Relaxed crystal structures

S4O4 (Immm), relaxed in r2SCAN+rVV10:
{"group": "Immm", "cell": {"a": 5.338, "b": 6.479, "c": 8.787}, "sites": [["S", "4g", 0, 0.2404, 0], ["S", "4i", 0, 0, 0.1642], ["O", "8m", 0.232, 0, 0.2465]]}

S4O4 (P31), relaxed in r2SCAN+rVV10:
{"group": "P3_1", "cell": {"a": 7.932, "c": 4.39}, "sites": [["S", "3a", 0.1177, 0.0869, 0.3678], ["S", "3a", 0.4877, -0.0137, 0.1667], ["O", "3a", 0.6845, 0.137, 0.2315], ["O", "3a", 0.4508, -0.1024, -0.1307]]}

S4O4 (C2221), relaxed in r2SCAN+rVV10:
{"group": "C222_1", "cell": {"a": 5.099, "b": 10.656, "c": 4.852}, "sites": [["S", "4a", 0.2449, 0, 0], ["S", "4b", 0, 0.8891, 0.25], ["O", "8c", 0.1929, 0.1738, 0.5864]]}

S4O4 (P21), relaxed in r2SCAN+rVV10:
{"group": "P2_1", "cell": {"a": 5.774, "b": 6.083, "c": 35.782, "beta": 85.68}, "sites": [["S", "2a", -0.02, 0.4985, 0.0407], ["O", "2a", 0.1158, 0.6239, 0.0654], ["O", "2a", 0.8468, 0.6234, 0.0155], ["S", "2a", 0.4807, -0.0016, 0.0408], ["O", "2a", 0.3233, 0.1235, 0.0658], ["O", "2a", 0.6384, 0.1238, 0.0159], ["S", "2a", -0.0547, -0.0003, 0.1222], ["O", "2a", 0.0776, 0.1261, 0.1473], ["O", "2a", 0.8082, 0.1236, 0.0974], ["S", "2a", 0.4422, 0.5, 0.122], ["O", "2a", 0.2841, 0.6272, 0.1465], ["O", "2a", 0.6019, 0.6231, 0.097], ["S", "2a", -0.1028, 0.4926, 0.204], ["O", "2a", 0.0482, 0.6184, 0.2262], ["O", "2a", 0.7645, 0.6162, 0.1786], ["S", "2a", 0.409, -0.007, 0.2043], ["O", "2a", 0.2432, 0.1212, 0.2273], ["O", "2a", 0.5666, 0.1155, 0.1789], ["S", "2a", -0.1089, -0.0016, 0.2835], ["O", "2a", 0.0265, 0.117, 0.3091], ["O", "2a", 0.7252, 0.1261, 0.2642], ["S", "2a", 0.3532, 0.499, 0.2852], ["O", "2a", 0.1783, 0.622, 0.3072], ["O", "2a", 0.5294, 0.627, 0.264], ["S", "2a", 0.6872, 0.7461, 0.3656], ["S", "2a", 0.0061, 0.769, 0.3872], ["S", "2a", 0.96, 0.7725, 0.4446], ["S", "2a", 0.9571, 0.4567, 0.4654], ["S", "2a", 0.6171, 0.3592, 0.4763], ["S", "2a", 0.5362, 0.1453, 0.4348], ["S", "2a", 0.3763, 0.3137, 0.3941], ["S", "2a", 0.6336, 0.4164, 0.3552]]}

S4O4 (R-3), relaxed in r2SCAN+rVV10:
{"group": "R-3", "cell": {"a": 12.089, "c": 11.869}, "sites": [["S", "18f", 0.1285, -0.0416, 0.038], ["S", "18f", 0.0029, 0.2033, 0.6621], ["O", "18f", -0.1025, 0.0749, 0.6758], ["O", "18f", 0.0232, 0.2589, 0.5514]]}

S4O4 (I4), relaxed in r2SCAN+rVV10:
{"group": "I4", "cell": {"a": 17.359, "c": 4.192}, "sites": [["S", "8c", 0.1078, 0.0836, 0.0589], ["S", "8c", 0.017, 0.1356, 0.2888], ["S", "8c", 0.35, 0.0323, 0.038], ["O", "8c", 0.3943, -0.0381, 0.0587], ["O", "8c", 0.2951, 0.0378, -0.2184], ["S", "8c", 0.3376, 0.2316, 0.2806], ["O", "8c", 0.272, 0.185, 0.3667], ["O", "8c", 0.374, 0.2144, -0.0202]]}

S4O4 (P1), relaxed in r2SCAN+rVV10:
{"group": "P1", "cell": {"a": 4.26, "b": 8.105, "c": 37.077, "alpha": 86.86, "beta": 89.83, "gamma": 86.87}, "sites": [["S", "1a", 0, 0, 0], ["S", "1a", 0.0277, 0.5124, -0.0095], ["O", "1a", 0.2954, -0.0293, 0.019], ["O", "1a", 0.2978, 0.4818, 0.0139], ["O", "1a", -0.0231, 0.1424, -0.025], ["O", "1a", 0.0059, 0.6682, -0.0304], ["S", "1a", 0.5136, 0.2337, 0.0737], ["S", "1a", 0.513, 0.7278, 0.0739], ["O", "1a", 0.4799, 0.3671, 0.0978], ["O", "1a", 0.4951, 0.8638, 0.0975], ["O", "1a", 0.7981, 0.2263, 0.0524], ["O", "1a", 0.7945, 0.7105, 0.0523], ["S", "1a", 0.0112, -0.0397, 0.1545], ["S", "1a", 0.0098, 0.4596, 0.1552], ["O", "1a", 0.2916, -0.0631, 0.1764], ["O", "1a", 0.2906, 0.4352, 0.177], ["O", "1a", -0.0111, 0.1071, 0.1306], ["O", "1a", -0.012, 0.6067, 0.1314], ["S", "1a", 0.5105, 0.1899, 0.2329], ["S", "1a", 0.5103, 0.6904, 0.2329], ["O", "1a", 0.4888, 0.3247, 0.2568], ["O", "1a", 0.4871, 0.8252, 0.2568], ["O", "1a", 0.791, 0.177, 0.211], ["O", "1a", 0.7911, 0.6782, 0.211], ["S", "1a", 0.0103, -0.0804, 0.3139], ["S", "1a", 0.0104, 0.4202, 0.3138], ["O", "1a", 0.2908, -0.1043, 0.3358], ["O", "1a", 0.2912, 0.3971, 0.3357], ["O", "1a", -0.0113, 0.0664, 0.29], ["O", "1a", -0.0128, 0.5669, 0.2899], ["S", "1a", 0.5097, 0.1505, 0.3915], ["S", "1a", 0.5111, 0.6507, 0.3922], ["O", "1a", 0.4878, 0.2856, 0.4154], ["O", "1a", 0.489, 0.7856, 0.4161], ["O", "1a", 0.7906, 0.1371, 0.3698], ["O", "1a", 0.7915, 0.6382, 0.3703], ["S", "1a", 0.0136, -0.1163, 0.4731], ["S", "1a", 0.013, 0.3779, 0.4729], ["O", "1a", 0.2981, -0.1343, 0.4944], ["O", "1a", 0.2945, 0.3499, 0.4944], ["O", "1a", -0.0202, 0.0292, 0.4489], ["O", "1a", -0.005, 0.5257, 0.4493], ["S", "1a", 0.5272, 0.121, 0.5563], ["S", "1a", 0.5001, 0.6131, 0.5467], ["O", "1a", 0.5051, 0.2662, 0.5772], ["O", "1a", 0.4771, 0.7431, 0.5718], ["O", "1a", 0.7976, 0.1022, 0.5329], ["O", "1a", 0.7955, 0.5932, 0.5278], ["S", "1a", -0.1966, -0.0715, 0.63], ["S", "1a", -0.1996, 0.1335, 0.7055], ["S", "1a", -0.1651, -0.2284, 0.7544], ["S", "1a", -0.1716, -0.4321, 0.6783], ["S", "1a", 0.0192, 0.1068, 0.6565], ["S", "1a", 0.0514, -0.0107, 0.7439], ["S", "1a", 0.0631, -0.4108, 0.7261], ["S", "1a", 0.0477, -0.2974, 0.6383], ["S", "1a", 0.3348, 0.2622, 0.7923], ["S", "1a", 0.3003, 0.5997, 0.8412], ["S", "1a", 0.303, 0.3569, 0.9167], ["S", "1a", 0.3283, 0.0204, 0.8684], ["S", "1a", 0.5514, 0.4746, 0.8028], ["S", "1a", 0.519, 0.5484, 0.8902], ["S", "1a", 0.5475, 0.1351, 0.9084], ["S", "1a", 0.563, 0.0656, 0.8206]]}

S (P3121), no spin, relaxed in r2SCAN+rVV10:
{"group": "P3_121", "cell": {"a": 4.413, "c": 4.401}, "sites": [["S", "3a", 0.1915, 0, "1/3"]]}

S4O4 (P-1), relaxed in r2SCAN+rVV10:
{"group": "P-1", "cell": {"a": 5.766, "b": 6.107, "c": 35.865, "alpha": 93.31, "beta": 84.52, "gamma": 90.89}, "sites": [["S", "2i", -0.0296, 0.2389, 0.0395], ["O", "2i", 0.1044, 0.3783, 0.0635], ["O", "2i", 0.8219, 0.3487, 0.0165], ["S", "2i", 0.4804, -0.2612, 0.0397], ["O", "2i", 0.3216, -0.1209, 0.0633], ["O", "2i", 0.658, -0.1525, 0.0161], ["S", "2i", -0.069, -0.2298, 0.1213], ["O", "2i", 0.0658, -0.0998, 0.1465], ["O", "2i", 0.7981, -0.1101, 0.0973], ["S", "2i", 0.4245, 0.2707, 0.1215], ["O", "2i", 0.2598, 0.402, 0.1457], ["O", "2i", 0.5885, 0.3885, 0.0969], ["S", "2i", -0.129, 0.2915, 0.2032], ["O", "2i", 0.0188, 0.4252, 0.2258], ["O", "2i", 0.739, 0.406, 0.1783], ["S", "2i", 0.3833, -0.208, 0.2036], ["O", "2i", 0.2178, -0.0705, 0.2265], ["O", "2i", 0.5486, -0.0965, 0.1783], ["S", "2i", -0.1423, -0.1747, 0.2832], ["O", "2i", -0.0071, -0.0505, 0.309], ["O", "2i", 0.6957, -0.0517, 0.2643], ["S", "2i", 0.3169, 0.3276, 0.2845], ["O", "2i", 0.1407, 0.4562, 0.3067], ["O", "2i", 0.4962, 0.4494, 0.2631], ["S", "2i", 0.6383, 0.5989, 0.365], ["S", "2i", -0.0464, 0.6334, 0.3869], ["S", "2i", 0.8999, 0.6448, 0.4444], ["S", "2i", 0.8804, 0.3323, 0.4631], ["S", "2i", 0.5337, 0.2495, 0.4732], ["S", "2i", 0.4588, 0.0172, 0.4322], ["S", "2i", 0.319, 0.168, 0.3899], ["S", "2i", 0.5915, 0.2657, 0.3533]]}

S4O4 (P212121), relaxed in r2SCAN+rVV10:
{"group": "P2_12_12_1", "cell": {"a": 4.396, "b": 5.358, "c": 51.917}, "sites": [["S", "4a", 0.1059, -0.0122, 0.398], ["S", "4a", 0.0973, 1.0018, 0.565], ["S", "4a", 0.0927, 1.0039, 0.4808], ["S", "4a", 0.1269, 0.5175, 0.8507], ["S", "4a", 0.1562, 0.5682, 0.1887], ["S", "4a", 0.1611, 0.1028, 0.7675], ["S", "4a", 0.1722, 0.2045, 0.2827], ["S", "4a", 0.1747, 0.7365, 0.7041], ["O", "4a", -0.0158, 0.6102, 0.9595], ["O", "4a", -0.0019, 0.3902, 0.0432], ["O", "4a", -0.0226, 0.6115, 0.1257], ["O", "4a", 0.0862, 0.5446, 0.3389], ["O", "4a", 0.0469, 0.3813, 0.8738], ["O", "4a", 0.1177, 0.0722, 0.9912], ["O", "4a", 0.111, 0.9292, 0.0755], ["O", "4a", 0.1092, 0.9383, 0.9094]]}
